Relaxed crystal structures

Lu4Ru7Ge6 (Im-3m), relaxed in r2SCAN:
{"group": "Im-3m", "cell": {"a": 8.238}, "sites": [["Lu", "8c", 0.25, 0.25, 0.25], ["Ru", "12d", 0.25, 0, 0.5], ["Ru", "2a", 0, 0, 0], ["Ge", "12e", 0.3144, 0, 0]]}

Zr4Ru7Ge6 (Im-3m), relaxed in r2SCAN:
{"group": "Im-3m", "cell": {"a": 8.137}, "sites": [["Zr", "8c", 0.25, 0.25, 0.25], ["Ru", "12d", 0.25, 0, 0.5], ["Ru", "2a", 0, 0, 0], ["Ge", "12e", 0.3094, 0, 0]]}

Th6PdGe2 (I4/mcm), relaxed in r2SCAN:
{"group": "I4/mcm", "cell": {"a": 7.415, "c": 17.925}, "sites": [["Th", "8h", 0.1628, 0.6628, 0], ["Th", "16l", 0.1594, 0.6594, 0.3341], ["Pd", "4a", 0, 0, 0.25], ["Ge", "8f", 0, 0, 0.088]]}

Th6AlGe2 (I4/mcm), relaxed in r2SCAN:
{"group": "I4/mcm", "cell": {"a": 7.482, "c": 18.127}, "sites": [["Th", "8h", 0.164, 0.664, 0], ["Th", "16l", 0.1605, 0.6605, 0.3343], ["Al", "4a", 0, 0, 0.25], ["Ge", "8f", 0, 0, 0.0877]]}

Th6GaGe2 (I4/mcm), relaxed in r2SCAN:
{"group": "I4/mcm", "cell": {"a": 7.432, "c": 18.244}, "sites": [["Th", "8h", 0.1632, 0.6632, 0], ["Th", "16l", 0.1619, 0.6619, 0.3337], ["Ga", "4a", 0, 0, 0.25], ["Ge", "8f", 0, 0, 0.0851]]}

Th6ZnGe2 (I4/mcm), relaxed in r2SCAN:
{"group": "I4/mcm", "cell": {"a": 7.422, "c": 18.124}, "sites": [["Th", "8h", 0.1624, 0.6624, 0], ["Th", "16l", 0.1605, 0.6605, 0.3338], ["Zn", "4a", 0, 0, 0.25], ["Ge", "8f", 0, 0, 0.0864]]}

Th6CuGe2 (I4/mcm), relaxed in r2SCAN:
{"group": "I4/mcm", "cell": {"a": 7.419, "c": 17.719}, "sites": [["Th", "8h", 0.1623, 0.6623, 0], ["Th", "16l", 0.1603, 0.6603, 0.332], ["Cu", "4a", 0, 0, 0.25], ["Ge", "8f", 0, 0, 0.0896]]}

Th6AuGe2 (I4/mcm), relaxed in r2SCAN:
{"group": "I4/mcm", "cell": {"a": 7.406, "c": 18.405}, "sites": [["Th", "8h", 0.1604, 0.6604, 0], ["Th", "16l", 0.1613, 0.6613, 0.3362], ["Au", "4a", 0, 0, 0.25], ["Ge", "8f", 0, 0, 0.0802]]}
